Relaxed structures from a DFT study of C on Se's site in free-standing monolayer InSe

They can include metastable forms and reference structures, such as a clean host or a free molecule. Learned potentials proposed many of the starting structures, and made any amorphous part.

A slab (CIn72Se71, charge -2), relaxed in HSE06:
144
Lattice="24.2335 0 0 -12.1167 20.9868 0 0 0 21" pbc="T T F"
Se 4.023 2.324 7.818
Se 8.074 2.334 7.845
Se 12.117 2.334 7.846
Se 16.159 2.334 7.845
Se 20.21 2.324 7.818
Se -2.005 5.82 7.818
Se 2.005 5.82 7.818
Se 10.094 5.83 7.848
Se 14.139 5.83 7.848
Se -4.039 9.323 7.846
Se 0 9.325 7.847
Se 4.039 9.323 7.846
Se 8.077 9.325 7.848
Se 12.117 9.327 7.85
Se 16.157 9.325 7.848
Se -6.06 12.824 7.847
Se -2.02 12.826 7.842
Se 2.02 12.826 7.842
Se 6.06 12.824 7.847
Se 10.099 12.828 7.848
Se 14.135 12.828 7.848
Se -8.082 16.325 7.846
Se -4.039 16.322 7.842
Se 0 16.323 7.846
Se 4.039 16.322 7.842
Se 8.082 16.325 7.846
Se -10.099 19.838 7.818
Se -6.06 19.822 7.847
Se -2.018 19.821 7.841
Se 2.019 19.821 7.841
Se 6.06 19.822 7.847
Se 10.099 19.838 7.818
Se 0 2.331 7.938
Se 6.045 5.822 7.851
Se 18.188 5.822 7.851
Se 12.117 16.338 7.851
In 4.006 0.019 9.096
In 8.065 0.001 9.094
In 12.117 -0.001 9.094
In 16.168 0.001 9.094
In 20.228 0.019 9.096
In 6.004 3.467 9.09
In 10.086 3.491 9.098
In 14.148 3.491 9.098
In 18.23 3.467 9.09
In -3.985 6.963 9.091
In 0 6.957 9.096
In 3.985 6.963 9.091
In 8.055 6.982 9.097
In 12.117 6.989 9.098
In 16.179 6.982 9.097
In -6.047 10.486 9.098
In -2.014 10.482 9.095
In 2.014 10.482 9.095
In 6.047 10.486 9.099
In 10.092 10.496 9.099
In 14.141 10.496 9.099
In -8.078 14.004 9.098
In -4.038 13.991 9.095
In 0 13.986 9.095
In 4.038 13.991 9.095
In 8.078 14.004 9.099
In 12.117 14.018 9.097
In -6.066 17.499 9.094
In -2.024 17.491 9.095
In 2.024 17.491 9.095
In 6.066 17.499 9.095
In -10.098 17.551 9.09
In 10.098 17.551 9.091
In -2.022 3.499 9.26
In 2.022 3.499 9.26
In -12.117 20.983 9.26
In 3.998 0.024 11.908
In 8.063 0.004 11.892
In 12.117 0 11.893
In 16.171 0.004 11.892
In 20.235 0.024 11.908
In 5.97 3.47 11.89
In 10.079 3.49 11.895
In 14.155 3.49 11.895
In 18.264 3.47 11.89
In -3.97 6.932 11.891
In 0 6.948 11.909
In 3.97 6.932 11.89
In 8.051 6.98 11.893
In 12.117 6.988 11.896
In 16.183 6.98 11.894
In -6.042 10.481 11.896
In -2.016 10.478 11.893
In 2.015 10.478 11.893
In 6.042 10.481 11.896
In 10.091 10.497 11.896
In 14.142 10.497 11.896
In -8.08 14.011 11.896
In -4.039 13.991 11.893
In 0 13.985 11.894
In 4.039 13.991 11.894
In 8.08 14.011 11.896
In 12.117 14.022 11.894
In -6.07 17.5 11.892
In -2.025 17.492 11.894
In 2.025 17.492 11.894
In 6.07 17.5 11.893
In -10.118 17.58 11.89
In 10.118 17.58 11.89
In 0 0.367 12.1
In -1.702 3.314 12.1
In 1.702 3.314 12.1
C 0 2.332 12.97
Se 8.056 2.337 13.133
Se 12.117 2.334 13.141
Se 16.177 2.337 13.134
Se 6.039 5.818 13.134
Se 10.091 5.829 13.143
Se 14.142 5.829 13.143
Se 18.194 5.818 13.135
Se -4.033 9.306 13.134
Se 0 9.328 13.14
Se 4.033 9.305 13.134
Se 8.074 9.322 13.144
Se 12.117 9.327 13.144
Se 16.159 9.322 13.144
Se -6.06 12.824 13.141
Se -2.021 12.823 13.144
Se 2.021 12.823 13.144
Se 6.06 12.824 13.142
Se 10.1 12.831 13.144
Se 14.134 12.831 13.144
Se -8.093 16.339 13.134
Se -4.041 16.322 13.144
Se 0 16.323 13.141
Se 4.041 16.322 13.144
Se 8.094 16.339 13.134
Se 12.117 16.345 13.135
Se -6.058 19.821 13.139
Se -2.02 19.823 13.143
Se 2.02 19.823 13.144
Se 6.058 19.821 13.139
Se 4.011 2.321 13.182
Se 20.222 2.321 13.182
Se -1.996 5.81 13.182
Se 1.996 5.81 13.182
Se -10.102 19.851 13.182
Se 10.102 19.851 13.182

A slab (CIn72Se71, charge +2), relaxed in rev-vdW-DF2:
144
Lattice="24.2958 0 0 -12.1479 21.0408 0 0 0 21" pbc="T T F"
Se 0.217 2.307 7.298
Se 2.138 5.986 7.437
Se -2.071 6.234 7.391
Se 4.213 2.279 7.629
Se 0.03 9.52 7.633
Se 6.153 5.866 7.749
Se 8.189 2.322 7.843
In -1.793 3.759 7.824
Se -4.101 9.43 7.768
Se 4.113 9.442 7.765
Se -2.03 12.938 7.818
Se 2.073 12.961 7.833
Se 12.223 2.337 7.941
Se 10.166 5.847 7.877
Se 18.162 5.772 7.875
Se 8.14 9.393 7.867
Se 12.156 9.372 7.92
Se 16.176 9.368 7.902
Se -6.119 12.929 7.901
Se 6.133 12.945 7.921
Se -4.062 16.405 7.909
Se 0.038 16.421 7.907
Se -6.061 19.859 7.86
Se -1.975 19.881 7.906
Se 14.181 5.828 7.95
Se 10.142 12.923 7.975
Se 14.153 12.913 7.965
Se -8.179 16.478 8.002
Se 4.123 16.453 7.988
Se 2.113 19.917 8.017
Se 16.322 2.335 8.06
Se 8.176 16.501 8.105
Se 12.137 16.457 8.054
Se 6.18 19.991 8.116
Se -10.314 20.092 8.307
Se 10.227 20.083 8.36
In 2.222 3.664 8.712
In 0.144 7.144 8.777
In 6.134 3.522 9.03
In 4.102 7.062 8.959
In 20.171 7.09 9.016
In -2.014 10.569 9.024
In 2.061 10.589 9.038
In 8.128 7.035 9.125
In 6.112 10.566 9.146
In 0.014 14.058 9.141
In 12.168 0.005 9.242
In 4.145 0.079 9.16
In 10.164 3.517 9.183
In 12.145 7.031 9.21
In 16.172 7.053 9.209
In 10.134 10.546 9.212
In 14.16 10.55 9.219
In -6.096 10.577 9.158
In -8.12 14.094 9.242
In -4.05 14.056 9.168
In 4.081 14.068 9.206
In -2.013 17.546 9.198
In -6.068 17.568 9.229
In -4.028 21.037 9.157
Se 20.696 2.64 9.32
In 14.202 3.507 9.27
In 8.126 14.078 9.282
In 12.151 14.067 9.293
In 2.043 17.552 9.26
In 16.228 0.021 9.395
In -0.039 0.633 9.41
In -10.162 17.612 9.379
In 6.094 17.588 9.361
In 18.045 3.709 9.526
In 10.2 17.59 9.453
In 8.106 20.863 9.682
C -0.114 1.81 11.361
In 1.751 3.193 11.437
In 0.02 6.905 11.562
In 22.276 2.949 11.656
In 5.973 3.481 11.839
In 3.959 6.869 11.768
In 20.229 6.899 11.814
In 1.994 10.441 11.843
In -2.012 10.459 11.827
In 8.06 6.985 11.933
In -0.008 13.979 11.95
In 10.073 3.499 11.99
In 12.12 7.003 12.018
In 16.194 7.005 12.028
In 6.034 10.449 11.953
In 10.101 10.488 12.021
In 14.167 10.502 12.027
In 18.244 10.472 11.966
In -4.037 13.99 11.974
In 4.02 13.96 12.011
In -6.065 17.524 12.038
In -2.031 17.51 12.006
In -8.031 21.034 11.959
In -4.065 21.02 11.97
In -0.032 21.027 12.048
In 14.147 3.487 12.088
In -8.083 14.003 12.053
In 8.073 13.976 12.09
In 12.144 13.984 12.105
In 1.998 17.491 12.067
In 14.15 17.446 12.171
In 6.027 17.485 12.176
In 4.014 21.005 12.207
In 18.168 3.497 12.32
In 10.149 17.452 12.259
In 7.995 20.885 12.476
Se -1.955 5.436 12.624
In -0.04 0.091 12.697
Se 1.861 5.527 12.838
Se 3.787 2.393 13.016
Se -0.03 9.132 13.025
Se 5.975 5.8 13.136
Se -3.977 9.212 13.133
Se 3.964 9.188 13.116
Se 7.979 2.343 13.204
Se -2.016 12.744 13.205
Se 1.981 12.729 13.221
Se 12.086 2.334 13.326
Se 10.069 5.835 13.272
Se 14.168 5.851 13.319
Se 8.052 9.298 13.261
Se 12.138 9.334 13.312
Se 16.221 9.342 13.291
Se -6.036 12.795 13.28
Se 6.025 12.763 13.303
Se 14.195 12.822 13.347
Se -4.043 16.318 13.293
Se -0.034 16.29 13.298
Se -6.072 19.874 13.322
Se -2.067 19.853 13.301
Se 20.35 2.319 13.404
Se 18.282 5.923 13.354
Se 10.106 12.805 13.36
Se -8.057 16.338 13.379
Se 3.989 16.268 13.37
Se 8.064 16.305 13.446
Se 1.952 19.826 13.387
Se -10.032 19.875 13.391
Se 16.128 2.312 13.502
Se 12.17 16.281 13.512
Se 5.93 19.757 13.622
Se 10.105 19.776 13.702

A slab (CIn72Se71, charge +1, net moment 1 μB), relaxed in rev-vdW-DF2:
144
Lattice="24.2958 0 0 -12.1479 21.0408 0 0 0 21" pbc="T T F"
Se -0.053 2.249 7.477
Se 10.026 19.722 7.482
Se 20.077 2.285 7.62
Se -10.011 19.796 7.656
Se 5.968 19.801 7.68
Se 16.096 2.332 7.78
Se 18.181 5.882 7.786
Se -8.061 16.33 7.835
Se 4.003 16.308 7.838
Se 8.053 16.28 7.787
Se 12.156 16.309 7.768
Se 1.963 19.854 7.842
Se 12.063 2.342 7.914
Se 14.125 5.846 7.879
Se -2.01 5.957 7.861
Se 0.019 9.333 7.917
Se 12.121 9.333 7.906
Se -4.048 9.381 7.861
Se 16.185 9.36 7.869
Se -2.018 12.844 7.894
Se 2.016 12.806 7.928
Se 6.037 12.776 7.913
Se 10.103 12.811 7.867
Se 14.175 12.836 7.856
Se -6.068 12.851 7.867
Se -0.02 16.346 7.883
Se -4.041 16.359 7.877
Se -6.063 19.882 7.883
Se -2.064 19.882 7.917
Se 7.969 2.353 8.017
Se 6 5.802 8.048
Se 10.062 5.832 7.969
Se 3.996 9.221 8.041
Se 8.058 9.302 7.969
Se 3.793 2.384 8.305
Se 1.945 5.58 8.336
In 22.184 3.436 8.648
In 12.075 20.864 8.713
In 8.067 20.924 8.85
In 18.133 3.513 9.005
In 10.099 17.498 8.984
In 14.174 17.512 9.038
In 16.163 7.02 9.138
In 20.181 7.041 9.111
In 12.138 14.004 9.121
In 16.196 14.011 9.15
In 2.012 17.52 9.146
In 6.045 17.503 9.058
In 4.024 21.02 9.058
In 14.12 3.502 9.156
In 12.119 7.007 9.209
In -2.021 10.516 9.185
In 10.104 10.502 9.205
In 14.157 10.515 9.169
In 18.211 10.526 9.163
In -4.051 14.022 9.166
In -0.002 14.019 9.192
In 4.039 14.004 9.188
In 8.077 13.983 9.15
In -6.07 17.526 9.153
In -2.031 17.528 9.184
In -8.128 20.931 9.185
In -4.076 21.026 9.244
In -0.023 21.033 9.185
In 10.058 3.495 9.252
In 8.057 6.989 9.291
In -0.017 7.067 9.292
In 2.006 10.504 9.267
In 6.037 10.469 9.257
In 1.478 3.154 9.444
In 5.986 3.503 9.385
In 4.014 6.924 9.406
C 0.474 2.58 11.425
In 0.174 0.287 11.461
In -1.588 3.506 11.544
In 8.182 21.019 11.643
In 18.303 3.536 11.807
In 10.2 17.666 11.795
In 16.255 0.008 11.864
In -4.034 6.997 11.914
In 16.21 7.016 11.947
In 12.155 14.058 11.927
In -10.138 17.608 11.85
In 6.113 17.574 11.865
In 12.183 0.001 11.989
In 14.227 3.506 11.964
In 12.168 7.018 12.016
In -6.064 10.519 11.972
In -2.011 10.538 11.997
In 10.138 10.544 12.013
In 14.178 10.533 11.978
In -4.048 14.037 11.972
In 0.015 14.046 11.999
In -8.104 14.05 11.957
In 4.078 14.062 11.993
In 8.136 14.084 11.956
In -6.06 17.542 11.964
In -2.008 17.54 11.991
In 2.055 17.55 11.953
In -8.058 20.988 11.988
In 10.153 3.503 12.062
In 8.125 7.03 12.103
In 0.028 7.113 12.088
In 2.034 10.551 12.077
In 6.094 10.556 12.065
In -4.032 21.034 12.052
In 6.135 3.564 12.177
In 4.132 7.039 12.201
Se 20.562 2.39 12.747
In 1.935 3.481 12.729
Se 10.327 20.123 12.9
Se -1.971 5.673 13.064
Se 12.146 16.443 13.142
Se 8.189 16.492 13.135
Se -10.264 20.014 13.072
Se 6.209 19.951 13.089
Se 16.334 2.342 13.159
Se 18.262 5.806 13.19
Se -4.029 9.308 13.246
Se 14.167 12.888 13.244
Se -8.145 16.426 13.198
Se 4.117 16.429 13.227
Se 2.112 19.9 13.222
Se 12.222 2.335 13.289
Se 10.167 5.846 13.346
Se 14.217 5.836 13.266
Se 16.211 9.343 13.253
Se 8.127 9.39 13.347
Se 12.169 9.365 13.291
Se -6.079 12.866 13.252
Se -2.025 12.875 13.276
Se 2.05 12.912 13.31
Se 6.119 12.931 13.289
Se 10.147 12.91 13.258
Se -4.048 16.37 13.268
Se 0.035 16.391 13.271
Se -6.064 19.848 13.326
Se -1.981 19.87 13.299
Se 4.122 2.252 13.432
Se 8.147 2.314 13.389
Se -0.013 9.417 13.388
Se 4.063 9.412 13.401
Se 6.137 5.873 13.5
Se 2.014 5.963 13.523

A slab (CIn72Se71), relaxed in rev-vdW-DF2:
144
Lattice="24.2958 0 0 -12.1479 21.0408 0 0 0 21" pbc="T T F"
Se -0.107 2.276 7.528
Se 20.084 2.309 7.508
Se 10.017 19.746 7.508
Se -2.024 5.966 7.671
Se -10.018 19.812 7.672
Se 5.991 19.824 7.7
Se 16.107 2.34 7.78
Se 18.189 5.869 7.774
Se -4.056 9.387 7.847
Se -8.071 16.342 7.847
Se 4.008 16.318 7.831
Se 8.056 16.286 7.78
Se 12.153 16.324 7.774
Se 1.963 19.859 7.831
Se 12.058 2.345 7.905
Se 14.124 5.848 7.861
Se 0.016 9.337 7.9
Se 12.117 9.334 7.895
Se 16.182 9.36 7.853
Se 2.015 12.81 7.916
Se 6.035 12.777 7.904
Se 10.102 12.814 7.861
Se 14.172 12.841 7.853
Se -6.074 12.858 7.863
Se -2.022 12.857 7.879
Se -4.049 16.368 7.879
Se -0.022 16.353 7.878
Se -6.078 19.893 7.9
Se -2.071 19.887 7.916
Se 7.953 2.356 8.024
Se 10.054 5.831 7.961
Se 3.992 9.216 8.024
Se 8.052 9.298 7.961
Se 5.984 5.793 8.051
Se 3.754 2.395 8.335
Se 1.927 5.561 8.335
In 22.107 3.505 8.749
In 12.064 20.9 8.749
In 8.079 21.029 8.852
In 18.197 3.485 8.99
In 10.092 17.524 8.99
In 14.13 3.503 9.139
In 16.182 7.008 9.115
In 20.246 7.004 9.051
In 18.212 10.522 9.149
In 8.074 13.992 9.139
In 12.135 14.016 9.115
In 16.193 14.018 9.149
In 2.015 17.529 9.136
In 6.054 17.52 9.052
In 14.164 17.538 9.051
In 4.028 21.031 9.052
In 10.052 3.493 9.244
In -0.104 7.017 9.21
In 12.12 7.003 9.193
In -2.026 10.516 9.16
In 1.998 10.496 9.249
In 6.026 10.465 9.244
In 10.1 10.502 9.193
In 14.16 10.513 9.157
In -4.054 14.024 9.16
In -0.005 14.02 9.179
In 4.036 14.011 9.174
In -6.078 17.535 9.161
In -2.033 17.533 9.179
In -8.148 20.95 9.21
In -4.084 21.03 9.249
In -0.021 21.038 9.174
In 8.042 6.981 9.282
In 5.952 3.494 9.395
In 3.977 6.914 9.395
In 1.407 3.15 9.504
In 0.179 0.311 11.498
C 0.425 2.584 11.504
In -1.666 3.507 11.497
In 20.344 0.056 11.662
In 18.389 3.495 11.797
In 10.197 17.685 11.797
In 16.26 0.015 11.856
In 14.245 3.506 11.944
In -3.983 6.957 11.863
In 16.234 7.002 11.921
In 8.134 14.09 11.944
In 12.156 14.065 11.921
In -10.139 17.62 11.863
In 2.058 17.553 11.943
In 6.119 17.581 11.856
In 12.188 0.003 11.979
In 12.175 7.014 11.999
In -0.026 7.065 12.017
In -6.058 10.508 11.955
In -2.013 10.527 11.97
In 10.137 10.544 11.999
In 14.186 10.528 11.964
In -8.101 14.047 11.955
In -4.046 14.029 11.966
In 0.011 14.039 11.986
In 4.072 14.061 11.979
In -6.062 17.541 11.97
In -2.009 17.538 11.986
In -8.066 20.993 12.017
In 10.156 3.5 12.051
In 8.117 7.024 12.093
In 2.026 10.537 12.055
In 6.085 10.552 12.051
In -4.034 21.033 12.055
In 6.121 3.554 12.186
In 4.114 7.031 12.186
In 1.921 3.447 12.762
Se 20.557 2.382 12.912
Se 10.317 20.118 12.912
Se 16.348 2.353 13.131
Se -1.981 5.663 13.108
Se 18.284 5.801 13.143
Se 12.141 16.441 13.143
Se 8.187 16.489 13.131
Se -10.258 20 13.108
Se 6.213 19.952 13.068
Se 14.226 5.838 13.244
Se -4.027 9.286 13.202
Se 16.214 9.333 13.234
Se -6.077 12.857 13.243
Se 10.145 12.908 13.244
Se 14.165 12.882 13.234
Se -8.144 16.417 13.202
Se 4.117 16.427 13.213
Se 2.112 19.899 13.213
Se 12.23 2.339 13.272
Se 10.17 5.848 13.33
Se -0.017 9.384 13.336
Se 8.124 9.39 13.33
Se 12.169 9.364 13.273
Se -2.024 12.864 13.263
Se 2.046 12.903 13.292
Se 6.116 12.929 13.272
Se -4.043 16.363 13.263
Se 0.038 16.387 13.258
Se -6.055 19.841 13.336
Se -1.975 19.868 13.292
Se 8.156 2.316 13.387
Se 4.059 9.412 13.386
Se 4.139 2.247 13.475
Se 6.13 5.877 13.492
Se 1.991 5.968 13.475

A slab (CIn72Se71, charge -1, net moment 1 μB), relaxed in rev-vdW-DF2:
144
Lattice="24.2958 0 0 -12.1479 21.0408 0 0 0 21" pbc="T T F"
Se 0 2.339 7.829
Se 4.042 2.338 7.793
Se 8.097 2.341 7.826
Se 12.148 2.342 7.828
Se 16.198 2.341 7.824
Se 20.253 2.338 7.79
Se -2.021 5.839 7.79
Se 2.021 5.84 7.79
Se 6.069 5.842 7.826
Se 10.122 5.846 7.833
Se 14.173 5.846 7.832
Se 18.226 5.842 7.826
Se -4.052 9.348 7.825
Se 4.052 9.348 7.825
Se 8.099 9.349 7.832
Se 16.196 9.35 7.832
Se 0 9.35 7.817
Se 12.148 9.351 7.835
Se -6.077 12.856 7.828
Se -2.026 12.858 7.819
Se 2.026 12.858 7.818
Se 6.077 12.856 7.827
Se 10.125 12.857 7.83
Se 14.171 12.858 7.831
Se -8.102 16.364 7.824
Se -4.05 16.364 7.819
Se 0 16.365 7.821
Se 4.049 16.364 7.818
Se 8.102 16.364 7.822
Se 12.148 16.369 7.823
Se -10.127 19.878 7.79
Se -6.075 19.873 7.816
Se -2.025 19.873 7.819
Se 2.023 19.873 7.818
Se 6.074 19.872 7.815
Se 10.126 19.878 7.787
In 4.026 0.012 9.091
In 8.09 0 9.106
In 12.148 0 9.109
In 16.204 0 9.105
In 20.268 0.012 9.089
In 6.04 3.49 9.103
In 10.116 3.504 9.118
In 14.179 3.504 9.117
In 18.255 3.489 9.101
In -4.017 6.992 9.102
In -0.001 6.988 9.091
In 4.018 6.992 9.102
In 8.085 7.006 9.118
In 12.148 7.01 9.122
In 16.21 7.006 9.117
In -6.068 10.515 9.117
In -2.022 10.513 9.106
In 2.021 10.513 9.105
In 6.068 10.516 9.117
In 10.121 10.522 9.121
In 14.175 10.522 9.121
In -8.1 14.034 9.116
In -4.049 14.027 9.109
In 0 14.024 9.107
In 4.049 14.027 9.108
In 8.099 14.034 9.115
In 12.148 14.041 9.115
In -6.079 17.541 9.105
In -2.027 17.535 9.107
In 2.027 17.535 9.106
In 6.078 17.54 9.103
In -10.126 17.572 9.099
In 10.125 17.571 9.098
In -0.002 0.005 9.17
In -2.021 3.505 9.172
In 2.021 3.507 9.172
In 4.025 0.015 11.904
In 8.088 0.002 11.912
In 12.148 0 11.915
In 16.209 0.002 11.91
In 20.272 0.016 11.903
In 6.012 3.492 11.911
In 10.109 3.502 11.923
In 14.187 3.502 11.923
In 18.283 3.492 11.909
In -4.006 6.967 11.909
In -0.001 6.983 11.905
In 4.006 6.966 11.91
In 8.081 7.004 11.923
In 12.148 7.009 11.928
In 16.214 7.004 11.923
In -6.063 10.51 11.923
In -2.021 10.51 11.911
In 2.021 10.509 11.911
In 6.063 10.511 11.922
In 10.119 10.523 11.927
In 14.177 10.523 11.927
In -8.102 14.041 11.922
In -4.049 14.027 11.915
In 0 14.023 11.913
In 4.049 14.027 11.914
In 8.102 14.042 11.921
In 12.148 14.047 11.921
In -6.082 17.543 11.911
In -2.028 17.536 11.913
In 2.028 17.536 11.913
In 6.082 17.543 11.909
In -10.142 17.594 11.907
In 10.142 17.595 11.906
In 0.001 0.235 12.001
In -1.823 3.389 12.003
In 1.822 3.39 12.002
C 0 2.339 12.532
Se 4.006 2.333 13.207
Se 8.074 2.341 13.195
Se 12.148 2.338 13.204
Se 16.222 2.341 13.194
Se 20.289 2.333 13.207
Se -2 5.809 13.207
Se 1.999 5.81 13.208
Se 6.057 5.835 13.201
Se 10.117 5.843 13.211
Se 14.178 5.843 13.211
Se 18.239 5.834 13.199
Se -4.04 9.328 13.194
Se 0 9.341 13.192
Se 4.04 9.328 13.193
Se 8.094 9.347 13.21
Se 16.201 9.347 13.211
Se 12.148 9.352 13.213
Se -6.074 12.858 13.204
Se -2.025 12.854 13.201
Se 2.025 12.854 13.2
Se 6.075 12.859 13.203
Se 10.125 12.865 13.209
Se 14.171 12.865 13.209
Se -8.115 16.385 13.193
Se -4.053 16.367 13.2
Se 0 16.365 13.198
Se 4.054 16.367 13.199
Se 8.115 16.385 13.191
Se 12.148 16.385 13.197
Se -10.142 19.911 13.203
Se -6.083 19.877 13.193
Se -2.028 19.874 13.201
Se 2.028 19.874 13.2
Se 6.084 19.877 13.191
Se 10.141 19.911 13.204

A slab (CIn72Se71, charge -2), relaxed in rev-vdW-DF2:
144
Lattice="24.2958 0 0 -12.1479 21.0408 0 0 0 21" pbc="T T F"
Se 4.032 2.331 7.779
Se 8.095 2.34 7.805
Se 12.148 2.34 7.806
Se 16.202 2.34 7.804
Se 20.264 2.331 7.779
Se -2.009 5.834 7.778
Se 2.01 5.834 7.779
Se 6.061 5.837 7.807
Se 10.12 5.845 7.806
Se 14.176 5.845 7.806
Se 18.235 5.837 7.808
Se -4.049 9.347 7.805
Se 0 9.348 7.806
Se 4.049 9.348 7.805
Se 8.097 9.349 7.807
Se 16.199 9.349 7.806
Se 12.148 9.352 7.807
Se -6.076 12.857 7.805
Se -2.025 12.859 7.801
Se 2.025 12.859 7.802
Se 6.076 12.858 7.807
Se 10.125 12.861 7.807
Se 14.171 12.861 7.806
Se -8.102 16.368 7.805
Se -4.049 16.365 7.801
Se 0 16.365 7.806
Se 4.049 16.365 7.802
Se 8.102 16.368 7.805
Se 12.148 16.381 7.808
Se -10.126 19.891 7.779
Se -6.077 19.874 7.805
Se -2.024 19.872 7.801
Se 2.024 19.872 7.802
Se 6.077 19.874 7.807
Se 10.125 19.891 7.778
Se 0 2.338 7.919
In 4.015 0.02 9.086
In 8.086 0 9.088
In 12.148 0 9.089
In 16.209 0.001 9.089
In 20.28 0.02 9.087
In 6.019 3.477 9.082
In 10.112 3.501 9.092
In 14.185 3.501 9.092
In 18.277 3.477 9.081
In -3.995 6.981 9.081
In -0.001 6.975 9.086
In 3.996 6.982 9.081
In 8.075 7 9.09
In 12.148 7.009 9.092
In 16.22 7.001 9.09
In -6.063 10.514 9.091
In -2.019 10.51 9.088
In 2.019 10.51 9.089
In 6.063 10.514 9.093
In 10.119 10.523 9.092
In 14.177 10.523 9.091
In -8.099 14.04 9.091
In -4.049 14.028 9.088
In 0 14.023 9.09
In 4.049 14.028 9.09
In 8.099 14.041 9.093
In 12.148 14.054 9.09
In -6.081 17.545 9.088
In -2.029 17.537 9.089
In 2.029 17.537 9.09
In 6.081 17.545 9.089
In -10.124 17.597 9.082
In 10.124 17.597 9.081
In 2.031 3.511 9.266
In 22.265 3.511 9.267
In 12.147 21.034 9.266
In 4.011 0.023 11.905
In 8.083 0.005 11.894
In 12.148 0.001 11.896
In 16.212 0.005 11.895
In 20.287 0.023 11.906
In 5.99 3.483 11.89
In 10.105 3.5 11.897
In 14.191 3.5 11.897
In 18.305 3.482 11.889
In -3.986 6.954 11.889
In 0 6.969 11.906
In 3.987 6.954 11.889
In 8.073 6.999 11.895
In 12.148 7.007 11.897
In 16.223 6.999 11.895
In -6.058 10.509 11.897
In -2.021 10.505 11.894
In 2.021 10.505 11.895
In 6.058 10.509 11.898
In 10.117 10.524 11.898
In 14.178 10.524 11.897
In -8.101 14.047 11.896
In -4.05 14.027 11.895
In 0 14.021 11.897
In 4.05 14.027 11.897
In 8.101 14.047 11.898
In 12.148 14.057 11.895
In -6.086 17.545 11.894
In -2.03 17.538 11.896
In 2.03 17.537 11.897
In 6.086 17.545 11.895
In -10.143 17.619 11.89
In 10.144 17.619 11.889
In 0.001 0.356 12.118
In -1.717 3.33 12.119
In 1.716 3.329 12.117
C 0 2.338 13.012
Se 4.025 2.327 13.222
Se 8.077 2.345 13.172
Se 12.148 2.341 13.18
Se 16.219 2.345 13.173
Se 20.271 2.328 13.221
Se -2.003 5.83 13.222
Se 2.003 5.829 13.221
Se 6.055 5.834 13.174
Se 10.117 5.845 13.181
Se 14.178 5.845 13.181
Se 18.24 5.834 13.172
Se -4.044 9.33 13.172
Se 0 9.35 13.177
Se 4.044 9.329 13.172
Se 8.096 9.347 13.181
Se 16.2 9.347 13.181
Se 12.148 9.352 13.181
Se -6.076 12.857 13.179
Se -2.027 12.856 13.182
Se 2.026 12.856 13.182
Se 6.076 12.857 13.18
Se 10.126 12.864 13.181
Se 14.17 12.864 13.181
Se -8.115 16.381 13.171
Se -4.052 16.365 13.181
Se 0 16.365 13.179
Se 4.053 16.365 13.183
Se 8.116 16.382 13.173
Se 12.148 16.387 13.173
Se -10.126 19.899 13.221
Se -6.076 19.873 13.177
Se -2.026 19.875 13.182
Se 2.026 19.875 13.182
Se 6.076 19.874 13.177
Se 10.127 19.898 13.221
